Relaxed point defects in ZrVSi (P4/nmm)

Each is one defect in a periodic cell, named by the atoms that it adds and removes. Nearby atoms may have rearranged, and its site needn't be the most stable one. Unless it was free, the lattice is the bulk crystal's, which may come from another functional.

One Zr vacancy (Si32V32Zr31), relaxed in r2SCAN:
95
Lattice="7.3567 7.3567 0 7.3567 -7.3567 0 0 0 -14.4658" pbc="T T T"
V 4.603 -4.591 -14.461
V 2.766 -2.753 -14.461
V 6.43 -2.765 -14.461
V 10.122 -2.765 -14.461
V 4.592 -0.926 -14.461
V 8.276 -0.92 -14.463
V 11.96 -0.926 -14.461
V 6.437 0.92 -14.463
V 10.115 0.92 -14.463
V 4.592 2.766 -14.461
V 8.276 2.759 -14.463
V 6.43 4.604 -14.461
Si 6.48 -4.641 -12.68
Si 2.716 -0.877 -12.68
Si 6.437 -0.92 -12.698
Si 10.115 -0.92 -12.698
Si 2.716 2.716 -12.68
Si 6.437 2.759 -12.698
Si 10.115 2.759 -12.698
Si 6.48 6.48 -12.68
Zr 4.598 -2.759 -11.887
Zr 8.276 -2.75 -11.873
Zr 4.607 0.92 -11.873
Zr 8.276 0.92 -11.871
Zr 11.946 0.92 -11.873
Zr 4.598 4.598 -11.887
Zr 8.276 4.589 -11.873
Zr 6.443 -4.604 -9.829
Zr 2.753 -0.914 -9.829
Zr 6.438 -0.919 -9.832
Zr 10.115 -0.919 -9.832
Zr 2.753 2.753 -9.829
Zr 6.438 2.758 -9.832
Zr 10.115 2.758 -9.832
Zr 6.443 6.443 -9.829
Si 4.598 -2.759 -9.007
Si 8.276 -2.768 -9.014
Si 4.589 0.92 -9.014
Si 8.276 0.92 -8.999
Si 11.964 0.92 -9.014
Si 4.598 4.598 -9.007
Si 8.276 4.607 -9.014
Si 0.92 0.92 -8.947
V 4.602 -4.598 -7.243
V 8.276 -4.589 -7.221
V 2.759 -2.754 -7.243
V 6.437 -2.763 -7.243
V 10.115 -2.763 -7.243
V 4.593 -0.919 -7.243
V 8.276 -0.924 -7.238
V 11.959 -0.919 -7.243
V 2.768 0.92 -7.221
V 6.433 0.92 -7.238
V 10.12 0.92 -7.238
V 13.785 0.92 -7.221
V 4.593 2.759 -7.243
V 8.276 2.763 -7.238
V 6.437 4.602 -7.243
V 8.276 6.428 -7.221
Si 6.437 -4.597 -5.462
Si 2.759 -0.92 -5.462
Si 6.434 -0.922 -5.473
Si 10.118 -0.922 -5.473
Si 2.759 2.759 -5.462
Si 6.434 2.762 -5.473
Si 10.118 2.762 -5.473
Si 6.437 6.437 -5.462
Zr 4.598 -2.759 -4.63
Zr 8.276 -2.758 -4.636
Zr 0.92 0.92 -4.628
Zr 4.599 0.92 -4.636
Zr 8.276 0.92 -4.637
Zr 11.954 0.92 -4.636
Zr 4.598 4.598 -4.63
Zr 8.276 4.597 -4.636
Zr 6.438 -4.599 -2.585
Zr 2.758 -0.919 -2.585
Zr 6.436 -0.921 -2.597
Zr 10.117 -0.921 -2.597
Zr 2.758 2.758 -2.585
Zr 6.436 2.76 -2.597
Zr 10.117 2.76 -2.597
Zr 6.438 6.438 -2.585
Si 4.598 -2.759 -1.769
Si 8.276 -2.757 -1.768
Si 0.92 0.92 -1.753
Si 4.6 0.92 -1.768
Si 8.276 0.92 -1.769
Si 11.953 0.92 -1.768
Si 4.598 4.598 -1.769
Si 8.276 4.596 -1.768
V 8.276 -4.595 0
V 2.762 0.92 0
V 13.791 0.92 0
V 8.276 6.435 0

One V vacancy (Si32V31Zr32, net moment 1 μB), relaxed in r2SCAN:
95
Lattice="7.3567 7.3567 0 7.3567 -7.3567 0 0 0 -14.4658" pbc="T T T"
V 10.115 -2.736 -14.463
V 10.115 4.575 -14.463
Si 6.438 -4.596 -12.701
Si 10.115 -4.585 -12.721
Si 2.759 -0.933 -12.721
Si 6.436 -0.921 -12.701
Si 10.115 -0.91 -12.688
Si 10.115 2.75 -12.688
Si 6.436 2.761 -12.701
Si 6.438 6.435 -12.701
Zr 4.594 -2.762 -11.866
Zr 8.281 -2.755 -11.866
Zr 11.95 -2.755 -11.866
Zr 0.922 0.92 -11.891
Zr 4.596 0.92 -11.891
Zr 8.272 0.92 -11.864
Zr 11.959 0.92 -11.864
Zr 8.281 4.595 -11.866
Zr 6.438 -4.598 -9.835
Zr 10.115 -4.596 -9.842
Zr 2.759 -0.921 -9.842
Zr 6.436 -0.919 -9.835
Zr 10.115 -0.917 -9.825
Zr 6.436 2.758 -9.835
Zr 10.115 2.756 -9.825
Zr 6.438 6.438 -9.835
Si 4.598 -2.758 -9
Si 8.277 -2.76 -9
Si 0.921 0.92 -9.009
Si 4.597 0.92 -9.009
Si 8.275 0.92 -8.997
Si 11.956 0.92 -8.997
Si 4.598 4.597 -9
Si 8.277 4.599 -9
V 6.44 -6.437 -7.235
V 4.6 -4.596 -7.233
V 8.28 -4.602 -7.233
V 2.759 -2.756 -7.231
V 6.437 -2.759 -7.233
V 10.115 -2.761 -7.231
V 0.924 -0.916 -7.233
V 4.594 -0.916 -7.233
V 8.274 -0.922 -7.233
V 11.957 -0.922 -7.233
V 2.759 0.92 -7.233
V 6.435 0.92 -7.235
V 10.115 0.92 -7.233
V 4.594 2.755 -7.233
V 8.274 2.761 -7.233
V 6.437 4.598 -7.233
Si 6.438 -4.598 -5.466
Si 2.759 -0.918 -5.457
Si 6.436 -0.919 -5.466
Si 10.115 -0.921 -5.469
Si 2.759 2.758 -5.457
Si 6.436 2.758 -5.466
Si 10.115 2.76 -5.469
Si 6.438 6.437 -5.466
Zr 8.275 -6.437 -4.624
Zr 4.598 -2.758 -4.631
Zr 8.277 -2.76 -4.631
Zr 4.6 0.92 -4.624
Zr 8.279 0.92 -4.641
Zr 11.952 0.92 -4.641
Zr 4.598 4.597 -4.631
Zr 8.277 4.599 -4.631
Zr 6.434 -4.602 -2.6
Zr 2.759 -0.917 -2.575
Zr 6.441 -0.915 -2.6
Zr 10.115 -0.924 -2.602
Zr 13.79 -0.915 -2.6
Zr 2.759 2.756 -2.575
Zr 6.441 2.754 -2.6
Zr 10.115 2.763 -2.602
Si 4.6 -2.757 -1.765
Si 8.275 -2.76 -1.765
Si 8.285 0.92 -1.778
Si 11.946 0.92 -1.778
Si 4.6 4.597 -1.765
Si 8.275 4.599 -1.765
Si 8.263 -6.437 -1.745
Si 4.611 0.92 -1.745
V 8.288 -4.61 0
V 6.437 -2.759 0
V 0.931 -0.908 0
V 4.586 -0.908 0
V 8.284 -0.912 0
V 11.947 -0.912 0
V 6.46 0.92 -0.002
V 10.115 0.92 0
V 13.771 0.92 -0.002
V 4.586 2.747 0
V 8.284 2.751 0
V 11.947 2.751 0
V 6.437 4.598 0

One Si vacancy (Si31V32Zr32), relaxed in r2SCAN:
95
Lattice="7.3567 7.3567 0 7.3567 -7.3567 0 0 0 -14.4658" pbc="T T T"
V 6.441 -6.437 -14.462
V 4.601 -4.598 -14.463
V 8.276 -4.602 -14.462
V 2.758 -2.756 -14.464
V 6.437 -2.762 -14.464
V 10.115 -2.762 -14.464
V 0.92 -0.916 -14.462
V 4.595 -0.919 -14.463
V 11.958 -0.919 -14.463
V 2.755 0.92 -14.462
V 4.595 2.758 -14.463
V 6.437 4.601 -14.464
Si 6.437 -4.598 -12.695
Si 2.759 -0.92 -12.695
Si 6.437 -0.92 -12.7
Si 10.115 -0.92 -12.7
Si 2.759 2.759 -12.695
Si 6.437 2.759 -12.7
Si 10.115 2.759 -12.7
Si 6.437 6.437 -12.695
Zr 4.598 -2.759 -11.867
Zr 8.276 -2.766 -11.861
Zr 0.92 0.92 -11.887
Zr 4.591 0.92 -11.861
Zr 8.276 0.92 -11.867
Zr 11.961 0.92 -11.861
Zr 4.598 4.598 -11.867
Zr 8.276 4.605 -11.861
Zr 6.438 -4.6 -9.82
Zr 2.757 -0.918 -9.82
Zr 6.438 -0.919 -9.834
Zr 10.114 -0.919 -9.834
Zr 2.757 2.757 -9.82
Zr 6.438 2.758 -9.834
Zr 10.114 2.758 -9.834
Zr 6.438 6.439 -9.82
Si 4.598 -2.759 -9.011
Si 8.276 -2.771 -9.014
Si 4.587 0.92 -9.014
Si 8.276 0.92 -9
Si 11.966 0.92 -9.014
Si 4.598 4.598 -9.011
Si 8.276 4.61 -9.014
V 6.438 -6.437 -7.242
V 4.602 -4.602 -7.234
V 8.276 -4.601 -7.243
V 2.754 -2.754 -7.234
V 6.442 -2.764 -7.234
V 10.111 -2.764 -7.234
V 0.92 -0.916 -7.243
V 4.594 -0.915 -7.234
V 8.276 -0.92 -7.233
V 11.959 -0.915 -7.234
V 2.758 0.92 -7.242
V 6.437 0.92 -7.233
V 10.116 0.92 -7.233
V 4.594 2.755 -7.234
V 8.276 2.759 -7.233
V 6.442 4.603 -7.234
Si 6.441 -4.602 -5.465
Si 2.755 -0.916 -5.465
Si 6.436 -0.921 -5.465
Si 10.117 -0.921 -5.465
Si 2.755 2.755 -5.465
Si 6.436 2.76 -5.465
Si 10.117 2.76 -5.465
Si 6.441 6.441 -5.465
Zr 4.598 -2.759 -4.637
Zr 8.276 -2.755 -4.633
Zr 0.92 0.92 -4.646
Zr 4.602 0.92 -4.633
Zr 8.276 0.92 -4.635
Zr 11.951 0.92 -4.633
Zr 4.598 4.598 -4.637
Zr 8.276 4.594 -4.633
Zr 6.437 -4.598 -2.599
Zr 2.758 -0.919 -2.599
Zr 6.437 -0.919 -2.596
Zr 10.115 -0.919 -2.596
Zr 2.758 2.758 -2.599
Zr 6.437 2.758 -2.596
Zr 10.115 2.758 -2.596
Zr 6.437 6.437 -2.599
Si 4.598 -2.759 -1.765
Si 8.276 -2.759 -1.764
Si 0.92 0.92 -1.771
Si 4.598 0.92 -1.764
Si 8.276 0.92 -1.766
Si 11.955 0.92 -1.764
Si 4.598 4.598 -1.765
Si 8.276 4.598 -1.764
V 8.276 -0.92 -0.001
V 6.436 0.92 -0.001
V 10.116 0.92 -0.001
V 8.276 2.76 -0.001
